Relaxed structures from a DFT study of an adlayer of NH on Si-terminated NiSi2(111)

They can include metastable forms and reference structures, such as a clean host or a free molecule. Learned potentials proposed many of the starting structures, and made any amorphous part.

A slab (HNNi36Si72), relaxed in rev-vdW-DF2 with the first 54 atoms held:
110
Lattice="11.5344 0 0 -5.7672 9.9891 0 0 0 27.5" pbc="T T F"
Si 0 2.22 6
Si 3.845 2.22 6
Si 7.69 2.22 6
Si -1.922 5.55 6
Si 1.922 5.55 6
Si 5.767 5.55 6
Si -3.845 8.879 6
Si 0 8.879 6
Si 3.845 8.879 6
Ni 1.922 1.11 6.785
Ni 5.767 1.11 6.785
Ni 9.612 1.11 6.785
Ni 0 4.44 6.785
Ni 3.845 4.44 6.785
Ni 7.69 4.44 6.785
Ni -1.922 7.769 6.785
Ni 1.922 7.769 6.785
Ni 5.767 7.769 6.785
Si 0 0 7.57
Si 3.845 0 7.57
Si 7.69 0 7.57
Si -1.922 3.33 7.57
Si 1.922 3.33 7.57
Si 5.767 3.33 7.57
Si -3.845 6.659 7.57
Si 0 6.659 7.57
Si 3.845 6.659 7.57
Si 1.922 1.11 9.139
Si 5.767 1.11 9.139
Si 9.612 1.11 9.139
Si 0 4.44 9.139
Si 3.845 4.44 9.139
Si 7.69 4.44 9.139
Si -1.922 7.769 9.139
Si 1.922 7.769 9.139
Si 5.767 7.769 9.139
Ni 0 0 9.924
Ni 3.845 0 9.924
Ni 7.69 0 9.924
Ni -1.922 3.33 9.924
Ni 1.922 3.33 9.924
Ni 5.767 3.33 9.924
Ni -3.845 6.659 9.924
Ni 0 6.659 9.924
Ni 3.845 6.659 9.924
Si 0 2.22 10.709
Si 3.845 2.22 10.709
Si 7.69 2.22 10.709
Si -1.922 5.55 10.709
Si 1.922 5.55 10.709
Si 5.767 5.55 10.709
Si -3.845 8.879 10.709
Si 0 8.879 10.709
Si 3.845 8.879 10.709
Si -1.908 3.32 12.273
Si 1.955 3.314 12.263
Si 5.795 3.336 12.278
Si -3.805 6.649 12.27
Si 0.035 6.642 12.274
Si 3.892 6.628 12.279
Si -5.739 9.956 12.273
Si -1.889 9.975 12.275
Si 1.943 9.966 12.277
Ni 0.03 2.202 13.029
Ni 7.698 2.208 13.048
Ni 3.873 8.838 13.049
Ni 3.871 2.213 13.06
Ni -1.887 5.537 13.056
Ni 1.961 5.519 13.062
Ni 5.835 5.552 13.121
Ni -3.807 8.863 13.056
Ni 0.025 8.855 13.069
Si 1.954 1.092 13.85
Si 9.625 1.081 13.772
Si 5.791 1.096 13.853
Si 0.033 4.418 13.853
Si 3.899 4.432 13.87
Si 7.754 4.406 13.931
Si -1.901 7.742 13.873
Si 1.958 7.738 13.853
Si 5.806 7.782 13.929
Si 0.045 2.188 15.345
Si 3.873 2.219 15.446
Si 7.708 2.207 15.443
Si -1.856 5.534 15.446
Si 1.987 5.484 15.446
Si 3.893 8.812 15.445
Si 0.057 8.853 15.442
Si 5.868 5.55 15.524
Si -3.775 8.856 15.45
Ni 9.583 1.035 15.99
Ni 5.772 1.098 16.147
Ni 1.964 7.688 16.147
Ni 1.939 1.104 16.156
Ni 0.054 4.368 16.159
Ni 3.936 4.431 16.173
Ni -1.849 7.752 16.17
Ni 7.813 4.391 16.261
Ni 5.837 7.81 16.261
Si 1.992 3.312 16.925
Si 5.839 3.304 16.921
Si -3.764 6.648 16.942
Si 0.045 6.591 16.875
Si 3.907 6.646 16.923
Si 1.891 9.912 16.879
Si -1.908 9.977 16.877
Si -0.029 0.233 17.073
Si -1.689 3.106 17.075
N 10.333 1.474 17.878
H 9.759 1.142 18.666

A slab (HNNi36Si72), relaxed in rev-vdW-DF2 with the first 54 atoms held:
110
Lattice="11.5344 0 0 -5.7672 9.9891 0 0 0 27.5" pbc="T T F"
Si 0 2.22 6
Si 3.845 2.22 6
Si 7.69 2.22 6
Si -1.922 5.55 6
Si 1.922 5.55 6
Si 5.767 5.55 6
Si -3.845 8.879 6
Si 0 8.879 6
Si 3.845 8.879 6
Ni 1.922 1.11 6.785
Ni 5.767 1.11 6.785
Ni 9.612 1.11 6.785
Ni 0 4.44 6.785
Ni 3.845 4.44 6.785
Ni 7.69 4.44 6.785
Ni -1.922 7.769 6.785
Ni 1.922 7.769 6.785
Ni 5.767 7.769 6.785
Si 0 0 7.57
Si 3.845 0 7.57
Si 7.69 0 7.57
Si -1.922 3.33 7.57
Si 1.922 3.33 7.57
Si 5.767 3.33 7.57
Si -3.845 6.659 7.57
Si 0 6.659 7.57
Si 3.845 6.659 7.57
Si 1.922 1.11 9.139
Si 5.767 1.11 9.139
Si 9.612 1.11 9.139
Si 0 4.44 9.139
Si 3.845 4.44 9.139
Si 7.69 4.44 9.139
Si -1.922 7.769 9.139
Si 1.922 7.769 9.139
Si 5.767 7.769 9.139
Ni 0 0 9.924
Ni 3.845 0 9.924
Ni 7.69 0 9.924
Ni -1.922 3.33 9.924
Ni 1.922 3.33 9.924
Ni 5.767 3.33 9.924
Ni -3.845 6.659 9.924
Ni 0 6.659 9.924
Ni 3.845 6.659 9.924
Si 0 2.22 10.709
Si 3.845 2.22 10.709
Si 7.69 2.22 10.709
Si -1.922 5.55 10.709
Si 1.922 5.55 10.709
Si 5.767 5.55 10.709
Si -3.845 8.879 10.709
Si 0 8.879 10.709
Si 3.845 8.879 10.709
Si -1.885 3.313 12.277
Si 1.95 3.311 12.275
Si 5.796 3.313 12.271
Si -3.814 6.64 12.271
Si 0.034 6.642 12.268
Si 3.879 6.641 12.271
Si -5.736 9.973 12.275
Si -1.895 9.971 12.275
Si 1.957 9.972 12.27
Ni 0.04 8.857 13.042
Ni 0.039 2.197 13.077
Ni 3.872 2.202 13.061
Ni 7.721 2.204 13.057
Ni -1.883 5.537 13.069
Ni 1.957 5.531 13.058
Ni 5.802 5.528 13.068
Ni -3.816 8.859 13.058
Ni 3.879 8.859 13.06
Si 5.797 1.089 13.845
Si 1.958 1.085 13.892
Si 9.644 1.092 13.851
Si 0.039 4.421 13.867
Si 3.879 4.414 13.862
Si 7.73 4.422 13.86
Si 1.961 7.744 13.851
Si 5.809 7.75 13.86
Si -1.887 7.761 13.864
Si 3.89 2.186 15.433
Si 7.72 2.201 15.442
Si 1.979 5.508 15.438
Si 0.107 8.822 15.409
Si -3.794 8.854 15.438
Si 3.908 8.855 15.435
Si 0.046 2.2 15.466
Si -1.875 5.548 15.457
Si 5.827 5.511 15.451
Ni 5.801 1.058 16.142
Ni 9.636 1.09 16.147
Ni 1.938 1.095 16.185
Ni 0.046 4.43 16.169
Ni 3.906 4.395 16.162
Ni 7.743 4.42 16.163
Ni 2.01 7.722 16.158
Ni 5.828 7.733 16.158
Ni -1.852 7.788 16.173
Si -1.878 3.309 16.881
Si 5.822 3.281 16.927
Si -3.774 6.644 16.918
Si 3.913 6.616 16.867
Si 0.054 6.661 16.899
Si 5.761 9.949 16.906
Si 1.949 9.953 16.885
Si 1.983 3.324 16.953
Si -1.819 9.972 17.016
N 2.879 0.831 18.027
H 2.29 0.365 18.727

A slab (H4N4Ni36Si72), relaxed in rev-vdW-DF2 with the first 54 atoms held:
116
Lattice="11.5344 0 0 -5.7672 9.9891 0 0 0 27.5" pbc="T T F"
Si 0 2.22 6
Si 3.845 2.22 6
Si 7.69 2.22 6
Si -1.922 5.55 6
Si 1.922 5.55 6
Si 5.767 5.55 6
Si -3.845 8.879 6
Si 0 8.879 6
Si 3.845 8.879 6
Ni 1.922 1.11 6.785
Ni 5.767 1.11 6.785
Ni 9.612 1.11 6.785
Ni 0 4.44 6.785
Ni 3.845 4.44 6.785
Ni 7.69 4.44 6.785
Ni -1.922 7.769 6.785
Ni 1.922 7.769 6.785
Ni 5.767 7.769 6.785
Si 0 0 7.57
Si 3.845 0 7.57
Si 7.69 0 7.57
Si -1.922 3.33 7.57
Si 1.922 3.33 7.57
Si 5.767 3.33 7.57
Si -3.845 6.659 7.57
Si 0 6.659 7.57
Si 3.845 6.659 7.57
Si 1.922 1.11 9.139
Si 5.767 1.11 9.139
Si 9.612 1.11 9.139
Si 0 4.44 9.139
Si 3.845 4.44 9.139
Si 7.69 4.44 9.139
Si -1.922 7.769 9.139
Si 1.922 7.769 9.139
Si 5.767 7.769 9.139
Ni 0 0 9.924
Ni 3.845 0 9.924
Ni 7.69 0 9.924
Ni -1.922 3.33 9.924
Ni 1.922 3.33 9.924
Ni 5.767 3.33 9.924
Ni -3.845 6.659 9.924
Ni 0 6.659 9.924
Ni 3.845 6.659 9.924
Si 0 2.22 10.709
Si 3.845 2.22 10.709
Si 7.69 2.22 10.709
Si -1.922 5.55 10.709
Si 1.922 5.55 10.709
Si 5.767 5.55 10.709
Si -3.845 8.879 10.709
Si 0 8.879 10.709
Si 3.845 8.879 10.709
Si -1.894 3.301 12.283
Si 1.941 3.3 12.28
Si 5.791 3.292 12.274
Si 3.853 6.64 12.262
Si -3.814 6.651 12.267
Si 0.023 6.667 12.287
Si -5.743 9.979 12.275
Si -1.878 9.964 12.287
Si 1.933 9.967 12.279
Ni 3.873 2.184 13.047
Ni -1.899 5.539 13.04
Ni 1.94 5.528 13.046
Ni 5.788 5.534 13.018
Ni -3.816 8.869 13.04
Ni 3.864 8.857 13.033
Ni 0.027 2.193 13.085
Ni 7.71 2.187 13.064
Ni 0.037 8.875 13.158
Si 0.017 4.428 13.846
Si 3.859 4.4 13.817
Si 7.72 4.413 13.811
Si 5.796 7.758 13.836
Si 1.963 1.095 13.907
Si 9.622 1.081 13.88
Si -1.908 7.748 13.911
Si 1.973 7.733 13.919
Si 5.791 1.119 14.021
Si 5.8 5.514 15.31
Si -1.899 5.548 15.428
Si 1.947 5.523 15.435
Si -3.8 8.875 15.399
Si 3.907 8.861 15.4
Si 0.029 2.212 15.472
Si 3.882 2.16 15.457
Si 7.713 2.165 15.493
Si 0.107 8.833 15.559
Ni 3.862 4.398 16.04
Ni 7.724 4.407 16.042
Ni 0.004 4.462 16.122
Ni 5.839 7.692 16.146
Ni 9.664 1.048 16.176
Ni 1.898 1.074 16.195
Ni -1.906 7.743 16.23
Ni 2.063 7.694 16.252
Ni 5.791 1.074 16.403
Si -1.865 3.265 16.924
Si 1.9 3.327 16.925
Si 5.785 9.878 16.919
Si 0.046 6.641 16.977
Si 3.995 6.584 16.978
Si 7.69 6.612 16.995
Si -1.911 9.898 17.045
Si 2.019 9.911 16.987
Si 5.843 4.127 17.538
N 5.859 2.478 17.903
N 4.412 5.134 17.998
N 7.272 5.145 17.993
N 2.596 0.422 18.062
H 2.695 1.205 18.719
H 3.738 4.785 18.689
H 7.953 4.777 18.669
H 5.428 2.158 18.776

A slab (H4N4Ni36Si72), relaxed in rev-vdW-DF2 with the first 54 atoms held:
116
Lattice="11.5344 0 0 -5.7672 9.9891 0 0 0 27.5" pbc="T T F"
Si 0 2.22 6
Si 3.845 2.22 6
Si 7.69 2.22 6
Si -1.922 5.55 6
Si 1.922 5.55 6
Si 5.767 5.55 6
Si -3.845 8.879 6
Si 0 8.879 6
Si 3.845 8.879 6
Ni 1.922 1.11 6.785
Ni 5.767 1.11 6.785
Ni 9.612 1.11 6.785
Ni 0 4.44 6.785
Ni 3.845 4.44 6.785
Ni 7.69 4.44 6.785
Ni -1.922 7.769 6.785
Ni 1.922 7.769 6.785
Ni 5.767 7.769 6.785
Si 0 0 7.57
Si 3.845 0 7.57
Si 7.69 0 7.57
Si -1.922 3.33 7.57
Si 1.922 3.33 7.57
Si 5.767 3.33 7.57
Si -3.845 6.659 7.57
Si 0 6.659 7.57
Si 3.845 6.659 7.57
Si 1.922 1.11 9.139
Si 5.767 1.11 9.139
Si 9.612 1.11 9.139
Si 0 4.44 9.139
Si 3.845 4.44 9.139
Si 7.69 4.44 9.139
Si -1.922 7.769 9.139
Si 1.922 7.769 9.139
Si 5.767 7.769 9.139
Ni 0 0 9.924
Ni 3.845 0 9.924
Ni 7.69 0 9.924
Ni -1.922 3.33 9.924
Ni 1.922 3.33 9.924
Ni 5.767 3.33 9.924
Ni -3.845 6.659 9.924
Ni 0 6.659 9.924
Ni 3.845 6.659 9.924
Si 0 2.22 10.709
Si 3.845 2.22 10.709
Si 7.69 2.22 10.709
Si -1.922 5.55 10.709
Si 1.922 5.55 10.709
Si 5.767 5.55 10.709
Si -3.845 8.879 10.709
Si 0 8.879 10.709
Si 3.845 8.879 10.709
Si -1.887 3.309 12.283
Si 1.94 3.299 12.279
Si 5.788 3.292 12.274
Si -3.812 6.647 12.268
Si 3.855 6.64 12.262
Si 0.026 6.67 12.285
Si -5.742 9.976 12.274
Si -1.88 9.96 12.287
Si 1.935 9.97 12.28
Ni 1.939 5.528 13.041
Ni 5.787 5.529 13.02
Ni -3.817 8.864 13.041
Ni 3.864 8.856 13.035
Ni 0.029 2.191 13.086
Ni 3.87 2.179 13.051
Ni 7.713 2.197 13.052
Ni -1.889 5.544 13.051
Ni 0.038 8.878 13.158
Si 3.854 4.399 13.821
Si 7.726 4.418 13.811
Si 5.796 7.753 13.833
Si 1.959 1.087 13.911
Si 9.621 1.084 13.862
Si 0.024 4.426 13.862
Si 1.97 7.729 13.917
Si -1.904 7.756 13.926
Si 5.802 1.126 13.999
Si 5.793 5.503 15.313
Si 3.883 2.159 15.444
Si 1.942 5.534 15.433
Si -1.889 5.565 15.442
Si -3.802 8.873 15.408
Si 3.909 8.868 15.397
Si 0.037 2.219 15.473
Si 7.725 2.184 15.475
Si 0.115 8.843 15.559
Ni 3.838 4.388 16.047
Ni 7.734 4.417 16.041
Ni 9.662 1.062 16.149
Ni 0.012 4.467 16.143
Ni 5.832 7.684 16.14
Ni 1.901 1.067 16.209
Ni 2.067 7.706 16.249
Ni -1.896 7.764 16.256
Ni 5.814 1.105 16.364
Si -1.863 3.269 16.922
Si 5.754 9.885 16.884
Si 1.915 3.302 16.955
Si 3.987 6.582 16.971
Si 7.694 6.613 16.996
Si 0.058 6.652 16.991
Si 2.026 9.928 16.972
Si -1.872 9.953 17.015
Si 5.847 4.135 17.534
N 5.824 2.483 17.9
N 4.411 5.137 17.991
N 7.278 5.141 17.995
N 2.878 0.838 18.067
H 5.077 2.203 18.551
H 3.756 4.802 18.708
H 7.95 4.778 18.682
H 2.288 0.352 18.753

A slab (H4N4Ni36Si72), relaxed in rev-vdW-DF2 with the first 54 atoms held:
116
Lattice="11.5344 0 0 -5.7672 9.9891 0 0 0 27.5" pbc="T T F"
Si 0 2.22 6
Si 3.845 2.22 6
Si 7.69 2.22 6
Si -1.922 5.55 6
Si 1.922 5.55 6
Si 5.767 5.55 6
Si -3.845 8.879 6
Si 0 8.879 6
Si 3.845 8.879 6
Ni 1.922 1.11 6.785
Ni 5.767 1.11 6.785
Ni 9.612 1.11 6.785
Ni 0 4.44 6.785
Ni 3.845 4.44 6.785
Ni 7.69 4.44 6.785
Ni -1.922 7.769 6.785
Ni 1.922 7.769 6.785
Ni 5.767 7.769 6.785
Si 0 0 7.57
Si 3.845 0 7.57
Si 7.69 0 7.57
Si -1.922 3.33 7.57
Si 1.922 3.33 7.57
Si 5.767 3.33 7.57
Si -3.845 6.659 7.57
Si 0 6.659 7.57
Si 3.845 6.659 7.57
Si 1.922 1.11 9.139
Si 5.767 1.11 9.139
Si 9.612 1.11 9.139
Si 0 4.44 9.139
Si 3.845 4.44 9.139
Si 7.69 4.44 9.139
Si -1.922 7.769 9.139
Si 1.922 7.769 9.139
Si 5.767 7.769 9.139
Ni 0 0 9.924
Ni 3.845 0 9.924
Ni 7.69 0 9.924
Ni -1.922 3.33 9.924
Ni 1.922 3.33 9.924
Ni 5.767 3.33 9.924
Ni -3.845 6.659 9.924
Ni 0 6.659 9.924
Ni 3.845 6.659 9.924
Si 0 2.22 10.709
Si 3.845 2.22 10.709
Si 7.69 2.22 10.709
Si -1.922 5.55 10.709
Si 1.922 5.55 10.709
Si 5.767 5.55 10.709
Si -3.845 8.879 10.709
Si 0 8.879 10.709
Si 3.845 8.879 10.709
Si 1.935 3.318 12.276
Si 5.805 3.296 12.284
Si 9.612 3.295 12.282
Si -3.812 6.64 12.252
Si 0.027 6.66 12.288
Si 3.857 6.659 12.271
Si -5.743 9.987 12.273
Si -1.852 9.97 12.275
Si 1.959 9.98 12.283
Ni 3.871 2.192 13.026
Ni -1.91 5.523 13.045
Ni 5.801 5.551 13.013
Ni -3.791 8.855 13.007
Ni 0 2.208 13.061
Ni 7.706 2.178 13.145
Ni 1.939 5.54 13.059
Ni 0.071 8.878 13.131
Ni 3.879 8.884 13.058
Si 1.949 1.103 13.789
Si 3.875 4.411 13.791
Si -1.868 7.742 13.834
Si 5.807 7.775 13.839
Si 0.016 4.418 13.854
Si 7.708 4.416 13.87
Si 5.768 1.098 14.042
Si 9.631 1.087 14.017
Si 2.015 7.745 13.953
Si 5.82 5.606 15.316
Si -3.733 8.813 15.3
Si 3.892 2.176 15.439
Si -1.945 5.513 15.423
Si 1.938 5.496 15.446
Si -0.009 2.203 15.453
Si 0.156 8.805 15.525
Si 3.949 8.901 15.472
Si 7.689 2.15 15.58
Ni 1.912 1.089 16.006
Ni 3.891 4.407 16.013
Ni -0.036 4.435 16.134
Ni -1.828 7.718 16.136
Ni 7.633 4.424 16.192
Ni 5.913 7.786 16.161
Ni 2.118 7.653 16.291
Ni 5.719 0.99 16.443
Ni 9.623 1.108 16.382
Si 1.9 3.321 16.914
Si -3.767 6.641 16.935
Si 0.075 6.625 16.916
Si -1.934 3.38 16.962
Si 4.113 6.556 17.006
Si -2.07 9.848 16.962
Si 1.962 9.87 17.047
Si 5.767 3.813 17.342
Si -5.248 9.74 17.313
N 2.19 0.191 17.933
N 4.548 5.037 17.944
N 10.806 0.689 17.981
N 5.767 2.27 18.026
H 2.208 0.876 18.7
H 3.925 4.744 18.707
H 10.255 0.316 18.759
H 5.125 2.024 18.785

A slab (H4N4Ni36Si72), relaxed in rev-vdW-DF2 with the first 54 atoms held:
116
Lattice="11.5344 0 0 -5.7672 9.9891 0 0 0 27.5" pbc="T T F"
Si 0 2.22 6
Si 3.845 2.22 6
Si 7.69 2.22 6
Si -1.922 5.55 6
Si 1.922 5.55 6
Si 5.767 5.55 6
Si -3.845 8.879 6
Si 0 8.879 6
Si 3.845 8.879 6
Ni 1.922 1.11 6.785
Ni 5.767 1.11 6.785
Ni 9.612 1.11 6.785
Ni 0 4.44 6.785
Ni 3.845 4.44 6.785
Ni 7.69 4.44 6.785
Ni -1.922 7.769 6.785
Ni 1.922 7.769 6.785
Ni 5.767 7.769 6.785
Si 0 0 7.57
Si 3.845 0 7.57
Si 7.69 0 7.57
Si -1.922 3.33 7.57
Si 1.922 3.33 7.57
Si 5.767 3.33 7.57
Si -3.845 6.659 7.57
Si 0 6.659 7.57
Si 3.845 6.659 7.57
Si 1.922 1.11 9.139
Si 5.767 1.11 9.139
Si 9.612 1.11 9.139
Si 0 4.44 9.139
Si 3.845 4.44 9.139
Si 7.69 4.44 9.139
Si -1.922 7.769 9.139
Si 1.922 7.769 9.139
Si 5.767 7.769 9.139
Ni 0 0 9.924
Ni 3.845 0 9.924
Ni 7.69 0 9.924
Ni -1.922 3.33 9.924
Ni 1.922 3.33 9.924
Ni 5.767 3.33 9.924
Ni -3.845 6.659 9.924
Ni 0 6.659 9.924
Ni 3.845 6.659 9.924
Si 0 2.22 10.709
Si 3.845 2.22 10.709
Si 7.69 2.22 10.709
Si -1.922 5.55 10.709
Si 1.922 5.55 10.709
Si 5.767 5.55 10.709
Si -3.845 8.879 10.709
Si 0 8.879 10.709
Si 3.845 8.879 10.709
Si -1.894 3.3 12.283
Si 1.94 3.3 12.28
Si 5.793 3.292 12.275
Si -3.815 6.649 12.268
Si 3.852 6.641 12.262
Si 0.022 6.666 12.287
Si -5.747 9.979 12.275
Si -1.882 9.967 12.287
Si 1.929 9.963 12.279
Ni -1.899 5.537 13.042
Ni 1.94 5.528 13.045
Ni 5.785 5.533 13.019
Ni -3.82 8.87 13.039
Ni 3.86 8.856 13.035
Ni 0.027 2.193 13.084
Ni 3.872 2.188 13.051
Ni 7.709 2.183 13.058
Ni 0.03 8.874 13.156
Si 0.019 4.427 13.846
Si 3.859 4.403 13.82
Si 7.72 4.409 13.811
Si 5.793 7.758 13.838
Si 1.961 1.093 13.905
Si 9.62 1.082 13.88
Si -1.915 7.747 13.914
Si 1.966 7.734 13.916
Si 5.789 1.119 14.017
Si 5.809 5.513 15.312
Si 1.96 5.523 15.433
Si -1.888 5.55 15.431
Si -3.809 8.874 15.402
Si 3.898 8.864 15.401
Si 0.021 2.214 15.469
Si 3.877 2.163 15.457
Si 7.709 2.163 15.49
Si 0.096 8.833 15.558
Ni 3.885 4.391 16.05
Ni 7.749 4.409 16.036
Ni 0.019 4.464 16.122
Ni 5.827 7.69 16.147
Ni 9.658 1.05 16.176
Ni 1.889 1.077 16.189
Ni -1.919 7.742 16.235
Ni 2.052 7.694 16.248
Ni 5.773 1.078 16.392
Si -1.855 3.273 16.923
Si 1.907 3.321 16.921
Si 5.778 9.878 16.919
Si 0.036 6.643 16.977
Si 3.976 6.597 16.986
Si 7.672 6.594 16.994
Si -1.924 9.897 17.049
Si 2.003 9.912 16.986
Si 5.784 4.12 17.535
N 5.765 2.469 17.921
N 4.369 5.144 18.005
N 7.228 5.122 17.984
N 2.584 0.437 18.058
H 2.726 1.224 18.703
H 6.359 2.172 18.704
H 3.689 4.789 18.687
H 7.896 4.771 18.681

A slab (H6N6Ni36Si72), relaxed in rev-vdW-DF2 with the first 54 atoms held:
120
Lattice="11.5344 0 0 -5.7672 9.9891 0 0 0 27.5" pbc="T T F"
Si 0 2.22 6
Si 3.845 2.22 6
Si 7.69 2.22 6
Si -1.922 5.55 6
Si 1.922 5.55 6
Si 5.767 5.55 6
Si -3.845 8.879 6
Si 0 8.879 6
Si 3.845 8.879 6
Ni 1.922 1.11 6.785
Ni 5.767 1.11 6.785
Ni 9.612 1.11 6.785
Ni 0 4.44 6.785
Ni 3.845 4.44 6.785
Ni 7.69 4.44 6.785
Ni -1.922 7.769 6.785
Ni 1.922 7.769 6.785
Ni 5.767 7.769 6.785
Si 0 0 7.57
Si 3.845 0 7.57
Si 7.69 0 7.57
Si -1.922 3.33 7.57
Si 1.922 3.33 7.57
Si 5.767 3.33 7.57
Si -3.845 6.659 7.57
Si 0 6.659 7.57
Si 3.845 6.659 7.57
Si 1.922 1.11 9.139
Si 5.767 1.11 9.139
Si 9.612 1.11 9.139
Si 0 4.44 9.139
Si 3.845 4.44 9.139
Si 7.69 4.44 9.139
Si -1.922 7.769 9.139
Si 1.922 7.769 9.139
Si 5.767 7.769 9.139
Ni 0 0 9.924
Ni 3.845 0 9.924
Ni 7.69 0 9.924
Ni -1.922 3.33 9.924
Ni 1.922 3.33 9.924
Ni 5.767 3.33 9.924
Ni -3.845 6.659 9.924
Ni 0 6.659 9.924
Ni 3.845 6.659 9.924
Si 0 2.22 10.709
Si 3.845 2.22 10.709
Si 7.69 2.22 10.709
Si -1.922 5.55 10.709
Si 1.922 5.55 10.709
Si 5.767 5.55 10.709
Si -3.845 8.879 10.709
Si 0 8.879 10.709
Si 3.845 8.879 10.709
Si 0.008 0.001 12.274
Si -1.903 3.308 12.284
Si 1.937 3.314 12.279
Si 5.817 3.287 12.28
Si -3.819 6.655 12.259
Si 0.027 6.679 12.287
Si 3.845 6.654 12.266
Si -1.87 9.973 12.276
Si 1.941 9.976 12.293
Ni 3.883 2.193 13.028
Ni 5.787 5.536 13.001
Ni -1.901 5.556 13.025
Ni -3.814 8.876 13.011
Ni 0.01 2.208 13.073
Ni 7.734 2.179 13.131
Ni 1.937 5.537 13.052
Ni 3.867 8.869 13.054
Ni 0.03 8.889 13.162
Si 1.959 1.105 13.805
Si -0.001 4.431 13.843
Si 3.869 4.407 13.791
Si 7.729 4.431 13.831
Si 5.791 7.756 13.827
Si -1.91 7.757 13.906
Si 1.974 7.756 13.926
Si 5.795 1.13 14.049
Si 9.653 1.08 14.02
Si 5.809 5.493 15.289
Si -3.838 8.849 15.314
Si 3.892 2.169 15.437
Si 1.93 5.534 15.42
Si -1.884 5.568 15.409
Si 0.018 2.225 15.475
Si 3.896 8.892 15.466
Si 7.77 2.162 15.575
Si 0.062 8.854 15.561
Ni 1.928 1.061 16.031
Ni 3.855 4.38 16.005
Ni 7.748 4.446 16.053
Ni 0.008 4.48 16.114
Ni 5.793 7.645 16.081
Ni -1.962 7.756 16.247
Ni 1.987 7.718 16.252
Ni 9.709 1.059 16.39
Ni 5.765 1.116 16.453
Si 3.897 6.558 16.834
Si 1.889 3.333 16.902
Si -1.85 3.356 16.968
Si 0.002 6.643 16.979
Si -1.956 9.925 17.002
Si 1.96 9.915 17.035
Si -3.836 6.808 17.211
Si 5.851 4.219 17.523
Si -4.979 9.754 17.564
N 5.811 2.573 17.94
N 10.886 0.552 17.961
N 4.404 5.214 17.952
N 7.274 5.243 18.019
N 6.605 8.016 18
N 2.413 0.401 18.052
H 2.488 1.236 18.647
H 10.329 0.163 18.729
H 6.43 2.285 18.707
H 7.964 4.848 18.671
H 3.756 4.861 18.668
H 5.992 7.681 18.75

A slab (H6N6Ni36Si72), relaxed in rev-vdW-DF2 with the first 54 atoms held:
120
Lattice="11.5344 0 0 -5.7672 9.9891 0 0 0 27.5" pbc="T T F"
Si 0 2.22 6
Si 3.845 2.22 6
Si 7.69 2.22 6
Si -1.922 5.55 6
Si 1.922 5.55 6
Si 5.767 5.55 6
Si -3.845 8.879 6
Si 0 8.879 6
Si 3.845 8.879 6
Ni 1.922 1.11 6.785
Ni 5.767 1.11 6.785
Ni 9.612 1.11 6.785
Ni 0 4.44 6.785
Ni 3.845 4.44 6.785
Ni 7.69 4.44 6.785
Ni -1.922 7.769 6.785
Ni 1.922 7.769 6.785
Ni 5.767 7.769 6.785
Si 0 0 7.57
Si 3.845 0 7.57
Si 7.69 0 7.57
Si -1.922 3.33 7.57
Si 1.922 3.33 7.57
Si 5.767 3.33 7.57
Si -3.845 6.659 7.57
Si 0 6.659 7.57
Si 3.845 6.659 7.57
Si 1.922 1.11 9.139
Si 5.767 1.11 9.139
Si 9.612 1.11 9.139
Si 0 4.44 9.139
Si 3.845 4.44 9.139
Si 7.69 4.44 9.139
Si -1.922 7.769 9.139
Si 1.922 7.769 9.139
Si 5.767 7.769 9.139
Ni 0 0 9.924
Ni 3.845 0 9.924
Ni 7.69 0 9.924
Ni -1.922 3.33 9.924
Ni 1.922 3.33 9.924
Ni 5.767 3.33 9.924
Ni -3.845 6.659 9.924
Ni 0 6.659 9.924
Ni 3.845 6.659 9.924
Si 0 2.22 10.709
Si 3.845 2.22 10.709
Si 7.69 2.22 10.709
Si -1.922 5.55 10.709
Si 1.922 5.55 10.709
Si 5.767 5.55 10.709
Si -3.845 8.879 10.709
Si 0 8.879 10.709
Si 3.845 8.879 10.709
Si 1.95 3.312 12.278
Si 5.801 3.303 12.285
Si 9.616 3.291 12.282
Si -3.829 6.636 12.256
Si 0.022 6.656 12.289
Si 3.831 6.652 12.279
Si -5.757 9.97 12.27
Si -1.859 9.959 12.286
Si 1.931 9.954 12.286
Ni 0.018 2.197 13.026
Ni 3.9 2.189 13.048
Ni -1.91 5.534 13.013
Ni 5.765 5.563 13.033
Ni -3.805 8.844 12.997
Ni 7.7 2.159 13.087
Ni 1.921 5.514 13.083
Ni 3.868 8.875 13.069
Ni 0.033 8.86 13.174
Si 1.962 1.089 13.746
Si -0.027 4.407 13.847
Si 3.856 4.407 13.846
Si 7.699 4.406 13.793
Si -1.902 7.705 13.915
Si 1.981 7.74 13.944
Si 5.796 7.788 13.901
Si 9.606 1.091 13.966
Si 5.803 1.087 14.078
Si 5.751 5.607 15.332
Si -3.774 8.829 15.293
Si -0.028 2.167 15.367
Si -1.954 5.495 15.417
Si 3.929 2.165 15.459
Si 1.873 5.508 15.468
Si 3.895 8.888 15.475
Si 7.676 2.161 15.578
Si 0.087 8.785 15.588
Ni 1.919 1.094 15.949
Ni 7.606 4.438 15.991
Ni -0.084 4.353 16.133
Ni 3.831 4.397 16.096
Ni -1.927 7.691 16.24
Ni 9.631 1.072 16.262
Ni 2.052 7.649 16.277
Ni 5.865 7.801 16.268
Ni 5.683 1.006 16.474
Si 1.917 3.27 16.736
Si -0.001 6.56 16.983
Si 4.035 6.607 17.03
Si -2.092 9.839 17.007
Si 1.948 9.891 17.05
Si 7.688 6.576 17.057
Si -5.27 9.845 17.281
Si 5.898 4.046 17.538
N 2.163 0.301 17.898
N 10.887 1.075 17.982
N 5.775 2.413 17.978
N 7.358 5.031 17.994
N 4.469 5.082 17.962
Si -0.407 2.937 18.16
N 1.419 3.048 18.424
H 2.174 1.1 18.558
H 8.108 4.633 18.573
H 10.296 0.719 18.744
H 3.893 4.764 18.747
H 6.344 2.099 18.772
H 1.631 3.84 19.043
